Relaxed structures: amorphous Si72B28 oxynitride with 24% N

A learned potential made each cell by melting and quenching, and DFT then relaxed it at 0 K.

A cell of the glass, with its volume free (B11N15O48Si27), relaxed in r2SCAN+rVV10:
101
Lattice="11.2321 0 0 0 11.2321 0 0 0 11.2321" pbc="T T T"
O 7.811 7.636 0.344
N 1.938 0.601 0.428
Si 6.888 0.374 0.496
Si 1.445 2.236 0.642
O 1.073 8.271 0.669
Si 6.674 8.678 0.785
N 2.979 3 0.926
Si 1.852 6.89 1.105
O 7.315 10.147 1.063
O 3.422 7.347 1.178
N 3.898 10.043 1.492
O 6.696 1.479 1.634
O 0.423 2.308 1.93
Si 2.598 11.111 1.889
N 5.863 8.161 2.203
Si 4.156 8.432 2.19
O 7.233 3.955 2.346
O 1.504 10.087 2.479
Si 3.337 2.831 2.596
O 1.568 6.281 2.587
Si 6.453 2.584 2.77
O 7.653 6.242 2.854
O 4.888 2.92 2.993
B 1.447 4.992 3.009
O 10.524 9.475 2.997
N 2.743 1.194 3.085
O 2.546 4.148 3.177
B 7.317 4.98 3.241
O 0.164 4.54 3.255
B 0.441 10.148 3.304
Si 11.15 2.933 3.361
Si 6.922 7.597 3.411
O 8.688 0.031 3.691
O 9.629 2.499 3.662
O 3.568 8.196 3.663
O 8.082 8.68 3.707
Si 9.236 9.756 3.956
O 7.077 2.003 4.145
Si 8.581 1.485 4.402
Si 1.775 1.018 4.538
N 0.581 10.971 4.484
O 6.972 4.736 4.555
N 0.905 2.483 4.724
O 6.109 7.203 4.76
B 3.474 8.304 5.035
Si 6.236 5.778 5.555
N 9.865 9.821 5.564
N 3.689 9.542 5.668
B 10.987 10.758 5.659
O 2.125 4.734 5.816
O 3.073 7.198 5.759
O 4.767 5.198 5.861
O 8.844 1.424 6
B 3.198 10.672 5.962
N 2.557 0.661 6.094
Si 1.044 3.56 6.055
Si 3.306 5.723 6.329
O 10.834 4.212 6.428
O 8.221 8.405 6.704
B 8.952 9.55 6.668
N 11.152 0.341 6.877
O 7.14 6.01 6.865
Si 9.514 0.706 7.304
O 9.754 6.409 7.327
Si 1.413 1.046 7.373
O 1.435 2.673 7.369
Si 8.248 7.006 7.491
O 8.761 10.516 7.613
Si 10.41 4.996 7.775
O 3.254 5.634 7.951
O 9.344 1.603 8.614
O 9.249 4.241 8.657
O 5.229 4.596 8.739
B 3.886 4.81 8.841
O 1.821 0.635 8.867
N 0.422 5.232 8.93
O 7.907 7.214 9.049
O 6.996 2.787 9.417
Si 8.4 2.074 9.831
N 3.139 4.172 9.902
Si 6.13 4.038 9.964
B 9.349 4.339 10.05
O 10.956 7.845 9.993
O 3.318 10.134 10.042
Si 1.471 4.466 10.075
Si 11.09 6.257 10.24
O 0.673 9.935 10.202
Si 1.92 10.955 10.19
Si 8.059 6.478 10.483
O 0.832 3.026 10.594
O 6.99 5.26 10.564
O 8.078 0.789 10.73
N 9.551 5.661 10.651
B 0.497 8.699 10.735
O 9.165 3.195 10.751
O 5.457 0.238 10.944
O 5.504 8.858 10.889
B 3.766 3.549 11.076
Si 4.525 10.144 11.106
O 5.135 3.528 11.153
N 1.225 5.781 11.195

A cell of the glass, with its volume free (B11N15O48Si27), relaxed in r2SCAN+rVV10:
101
Lattice="11.2677 0 0 0 11.2677 0 0 0 11.2677" pbc="T T T"
Si 8.093 7.283 0.056
N 7.333 3.489 0.225
Si 9.072 10.105 0.205
O 5.004 4.772 0.477
O 2.24 0.647 0.571
O 6.737 0.644 0.582
Si 4.457 3.261 0.606
O 6.883 6.464 0.727
N 2.821 3.215 0.937
Si 6.557 4.906 0.982
N 8.711 8.566 1.013
Si 6.93 2.112 1.255
O 9.348 11.224 1.388
O 0.068 8.673 1.571
O 5.406 2.499 1.729
Si 1.97 0.89 2.169
Si 1.815 3.582 2.232
Si 9.915 8.128 2.199
O 0.971 2.187 2.34
O 0.767 4.795 2.264
O 8.03 1.746 2.414
O 10.064 6.531 2.434
B 9.003 0.761 2.463
O 6.62 4.732 2.596
O 1.069 10.966 2.822
O 3.343 1.188 3.047
Si 11.019 5.542 3.28
O 2.883 3.727 3.465
O 9.515 8.698 3.646
N 9.685 0.577 3.746
Si 0.043 0.042 4.032
Si 3.804 2.491 3.983
O 10.036 4.474 4.017
Si 6.348 4.308 4.135
O 5.301 3.057 4.269
O 0.711 6.392 4.32
O 7.813 3.86 4.673
B 8.883 4.716 4.73
O 0.739 1.27 4.865
O 5.838 5.609 4.978
O 3.323 5.949 5.098
O 11.151 10.055 5.074
Si 9.78 9.156 5.169
Si 8.944 0.517 5.321
Si 1.758 5.851 5.43
O 8.749 5.892 5.409
O 3.311 2.001 5.463
O 1.359 4.276 5.638
O 8.585 10.221 5.56
Si 1.964 1.262 5.877
Si 4.677 6.121 5.983
O 9.875 7.999 6.278
O 4.671 7.709 6.401
O 2.134 11.034 6.401
N 8.876 1.555 6.494
Si 8.898 6.758 6.759
O 1.606 6.584 6.883
Si 0.874 3.808 7.091
O 1.431 2.162 7.205
O 7.512 7.493 7.228
O 4.74 5.185 7.33
O 4.431 10.401 7.335
N 10.546 3.729 7.424
Si 4.427 8.756 7.628
Si 9.58 2.344 7.757
Si 2.83 10.547 7.784
O 9.33 5.857 7.995
B 1.873 6.03 8.124
N 1.751 4.597 8.305
N 2.816 8.937 8.265
B 5.573 4.863 8.412
O 10.658 1.232 8.533
B 9.779 4.555 8.522
Si 0.96 1.463 8.733
Si 6.796 7.402 8.681
O 5.508 8.379 8.746
N 8.737 3.399 8.829
O 2.054 0.254 8.862
N 5.803 3.577 8.982
O 6.352 5.87 8.962
N 2.076 6.847 9.287
B 2.152 8.27 9.333
N 6.668 1.503 9.611
B 5.4 2.291 9.565
B 1.577 4.057 9.644
Si 7.36 3.129 9.712
O 10.598 4.869 9.69
N 1.466 2.595 9.872
O 7.716 7.924 9.893
O 8.053 10.745 10.349
B 1.352 6.223 10.366
O 1.634 8.95 10.433
B 7.119 0.481 10.543
N 4.262 2.203 10.476
B 10.355 5.911 10.534
O 1.654 4.928 10.696
O 10.434 9.68 10.654
N 0.15 6.851 10.872
Si 2.632 2.01 10.984
O 9.108 6.071 11.03
Si 0.243 8.555 11.197

A cell of the glass, with its volume free (B11N15O48Si27), relaxed in r2SCAN+rVV10:
101
Lattice="11.1982 0 0 0 11.1982 0 0 0 11.1982" pbc="T T T"
Si 7.435 9.362 0.048
O 2.941 3.686 0.337
Si 5.621 6.942 0.314
O 1.315 5.363 0.417
O 8.893 8.682 0.45
Si 3.922 2.501 0.837
O 5.451 3.179 1.141
B 2.127 4.473 1.063
Si 9.457 4.386 1.165
O 9.137 6.126 1.156
N 1.627 7.988 1.153
O 3.919 10.036 1.246
N 4.274 7.371 1.287
O 6.764 9.857 1.393
Si 3.154 8.63 1.605
N 6.497 6.528 1.796
N 3.171 1.465 1.941
O 8.072 4.173 1.979
O 10.723 4.202 2.082
Si 7.84 5.754 2.336
Si 4.051 0.049 2.353
O 2.023 4.384 2.439
B 1.426 7.745 2.597
Si 5.135 7.047 2.748
Si 6.352 9.87 2.947
B 2.183 0.878 2.986
Si 0.613 5.005 3.015
N 5.604 0.245 3.078
N 0.608 6.731 3.185
N 2.471 8.567 3.217
O 0.89 1.119 3.33
O 5.382 8.564 3.351
N 2.896 10.965 3.539
O 4.631 5.81 3.679
O 8.316 5.988 3.844
O 5.146 3.003 3.921
O 7.631 9.575 3.853
B 2.397 9.72 4.11
Si 5.905 1.561 4.209
O 7.554 1.889 4.184
Si 4.955 4.48 4.625
B 0.46 6.468 4.647
N 0.323 5.006 4.702
O 10.909 2.695 4.79
Si 0.316 1.177 4.896
O 10.268 0.195 5.346
B 8.076 2.418 5.268
O 6.386 4.867 5.274
Si 7.616 5.92 5.35
Si 7.389 9.001 5.379
N 1.872 9.825 5.407
B 0.202 3.789 5.471
O 7.063 7.417 5.522
O 0.429 7.411 5.603
O 5.667 1.148 5.731
O 3.792 4.361 5.737
O 8.883 9.199 5.921
O 6.132 9.806 5.956
N 1.568 1.079 6.06
B 2.475 11.066 6.167
N 8.472 2.935 6.367
Si 1.055 8.709 6.371
O 8.583 5.375 6.517
Si 9.823 10.35 6.531
O 0.662 3.597 6.732
Si 5.271 11.046 6.693
N 3.664 10.954 6.826
B 8.478 4.107 7.123
O 11.088 9.551 7.14
Si 1.391 2.218 7.338
Si 3.422 4.247 7.325
O 2.014 8.115 7.511
O 2.419 5.475 7.718
O 8.918 11.012 7.73
O 2.841 2.826 7.773
O 6.231 11.183 8.054
O 4.804 4.464 8.178
O 7.608 8.84 8.249
O 6.669 6.347 8.304
Si 2.677 6.95 8.338
O 4.286 7.085 8.423
O 8.38 4.082 8.511
Si 7.589 10.468 8.525
N 0.474 1.635 8.609
Si 5.241 5.848 8.846
B 10.466 1.663 9.016
Si 7.347 7.534 9.136
O 9.254 1.752 9.517
Si 8.424 3.137 9.794
O 8.676 6.831 9.759
O 2.209 7.094 9.868
O 7.697 10.543 10.165
O 7.005 2.785 10.45
O 5.325 5.713 10.48
N 6.489 8.083 10.559
O 4.741 1.799 10.74
O 10.941 7.151 10.718
O 9.426 3.866 10.881
B 5.835 2.588 11.125
Si 1.271 6.901 11.126
Si 9.429 7.274 11.098

A cell of the glass, with its volume free (B11N15O48Si27), relaxed in r2SCAN+rVV10:
101
Lattice="11.1059 0 0 0 11.1059 0 0 0 11.1059" pbc="T T T"
B 5.681 2.564 0.128
B 10.695 5.152 0.127
Si 8.991 9.644 0.055
N 2.713 9.033 0.271
N 5.465 8.118 0.377
O 7.709 10.449 0.517
O 9.683 4.366 0.606
O 10.935 6.424 0.645
O 2.918 0.872 0.812
Si 4.216 9.188 0.915
N 10.163 9.175 1.243
O 4.98 2.433 1.272
N 5.072 10.652 1.39
B 8.985 3.651 1.534
Si 4.273 1.024 1.688
O 9.205 2.314 1.675
Si 10.26 7.447 1.748
Si 6.775 10.384 1.875
Si 6.075 7.817 1.957
B 10.737 10.156 2.157
O 8.046 4.243 2.34
O 6.353 6.256 2.262
O 8.912 6.735 2.25
O 4.354 8.25 2.482
O 0.946 9.835 2.547
O 7.339 0.604 2.668
N 6.983 8.952 2.673
Si 8.816 1.232 2.834
Si 7.786 5.76 2.84
N 10.185 0.163 2.906
O 0.051 7.504 3.124
O 3.922 1.231 3.253
O 1.581 1.039 3.556
Si 0.915 8.718 3.75
B 2.847 0.714 3.899
Si 3.923 8.085 4.055
Si 0.273 0.288 4.201
O 2.338 8.147 4.161
O 8.805 1.978 4.281
O 4.345 6.558 4.393
O 7.745 5.766 4.459
N 0.315 9.787 4.934
O 3.025 10.88 4.878
O 4.617 9.167 5.064
O 0.131 1.15 5.594
Si 7.97 2.058 5.648
B 4.084 10.341 5.553
O 6.845 0.902 5.765
O 7.292 3.521 5.798
Si 7.294 5.13 5.864
Si 4.292 5.895 5.856
O 3.298 4.649 6.102
O 9.004 9.664 6.137
O 5.8 5.584 6.305
Si 10.617 9.573 6.402
O 3.605 7.115 6.743
B 0.678 0.655 6.76
N 4.522 10.986 6.777
O 8.977 1.872 6.909
Si 6.204 0.133 7.048
O 8.27 5.705 7.025
O 11.094 8.096 7.004
O 1.948 0.942 7.14
B 8.251 9.403 7.257
O 3.923 2.482 7.391
O 6.957 9.848 7.354
Si 3.151 3.889 7.545
Si 3.482 0.946 7.649
N 11.005 10.811 7.559
O 9.956 4.243 7.81
B 9.282 5.435 7.907
B 3.947 7.53 7.919
O 1.607 3.777 8.03
Si 9.394 2.762 8.18
O 6.326 1.136 8.323
N 8.853 8.661 8.313
Si 10.435 7.863 8.468
O 3.988 4.782 8.61
N 9.607 6.406 8.941
N 10.696 2.049 9.039
O 8.028 3.047 9.011
N 4.285 7.956 9.069
Si 10.824 0.283 9.186
O 3.538 0.641 9.256
O 6.755 6.874 9.329
Si 8.229 7.456 9.35
Si 6.664 2.281 9.396
Si 0.81 3.292 9.391
O 0.443 8.395 9.591
B 4.754 4.566 9.738
N 5.415 3.315 10.008
O 9.632 10.642 10.012
Si 5.311 7.157 10.114
N 1.116 10.975 10.127
O 1.927 2.491 10.238
O 0.405 4.61 10.257
Si 2.416 0.966 10.408
Si 1.446 9.345 10.461
O 4.908 5.635 10.568
O 8.56 8.104 10.796
O 6.745 1.711 10.936

A cell of the glass, with its volume free (B11N15O48Si27), relaxed in r2SCAN+rVV10:
101
Lattice="11.316 0 0 0 11.316 0 0 0 11.316" pbc="T T T"
Si 0.471 4.627 0.027
B 9.955 6.419 0.11
O 0.52 9.318 0.594
O 7.094 6.657 0.739
Si 5.868 7.723 0.902
O 3.786 4.592 0.954
O 3.735 1.464 1.322
N 9.464 6.049 1.408
O 4.51 7.022 1.413
O 0.436 4.519 1.624
B 8.047 6.273 1.693
Si 0.656 10.29 1.905
O 2.154 10.905 1.865
O 6.42 8.72 2.018
Si 4.002 5.656 2.123
O 10.523 11.107 2.078
Si 3.539 0.287 2.405
O 7.785 10.822 2.373
Si 10.715 5.438 2.512
O 4.955 10.774 2.473
O 2.633 5.944 2.916
Si 6.387 10.074 2.852
Si 9.282 10.423 2.923
O 7.627 6.072 2.978
O 9.562 8.783 2.952
O 5.151 5.003 3.063
N 0.342 6.822 3.098
O 0.663 9.485 3.294
B 1.776 6.886 3.412
N 10.082 4.499 3.737
Si 10.963 8.283 3.655
Si 6.29 5.842 3.842
O 3.27 0.817 3.89
O 5.549 7.239 4.177
O 2.307 7.896 4.202
N 6.612 9.734 4.549
O 9.199 10.799 4.515
B 10.312 4.923 4.927
B 2.766 0.554 5.131
O 6.759 5.073 5.16
Si 5.593 8.449 5.235
O 10.977 8.243 5.286
Si 7.787 10.745 5.333
O 7.313 0.978 5.401
Si 2.575 9.022 5.364
O 4.174 9.158 5.382
O 2.182 10.632 5.415
O 8.627 7.789 5.876
O 2.871 1.632 6
N 10.52 5.611 6.08
Si 10.11 7.292 6.262
N 5.481 2.831 6.407
Si 6.525 4.28 6.528
Si 6.923 1.954 6.612
O 7.848 3.308 6.75
N 6.133 7.846 6.726
O 2.017 8.292 6.711
Si 3.952 2.312 7.025
Si 7.669 8.499 6.995
N 7.92 10.168 6.963
O 3.737 6.271 7.146
O 3.57 3.739 7.726
Si 11.097 5.576 7.715
B 6.583 6.836 7.72
Si 2.431 7.055 7.668
N 6.095 5.401 7.759
O 1.361 5.856 7.829
O 6.828 1.105 7.977
N 10.375 7.135 7.968
O 3.99 1.063 8.091
Si 4.398 5.125 8.093
O 10.728 4.193 8.412
N 7.744 7.569 8.421
Si 7.587 11.076 8.392
N 4.035 9.857 8.72
B 4.05 0.022 8.936
O 0.414 2.118 9.032
O 8.952 0.257 9.085
O 2.831 7.72 9.085
B 2.862 9.095 9.101
Si 9.318 7.796 9.158
B 11.077 3.254 9.355
O 6.727 10.208 9.436
O 1.712 9.688 9.535
N 10.08 9.345 9.586
B 9.961 10.822 9.561
O 4.183 5.312 9.691
B 0.745 1.134 9.964
Si 5.231 9.923 10.012
N 11.159 0.048 10.175
N 4.495 0.156 10.348
Si 0.325 9.738 10.347
O 3.98 2.811 10.419
O 9.151 7.037 10.55
O 1.96 1.158 10.619
O 1.868 4.435 10.586
O 10.8 3.517 10.682
Si 3.468 4.302 10.736
O 5.401 8.623 10.941
Si 3.537 1.383 11.03
O 11.234 6.12 10.978
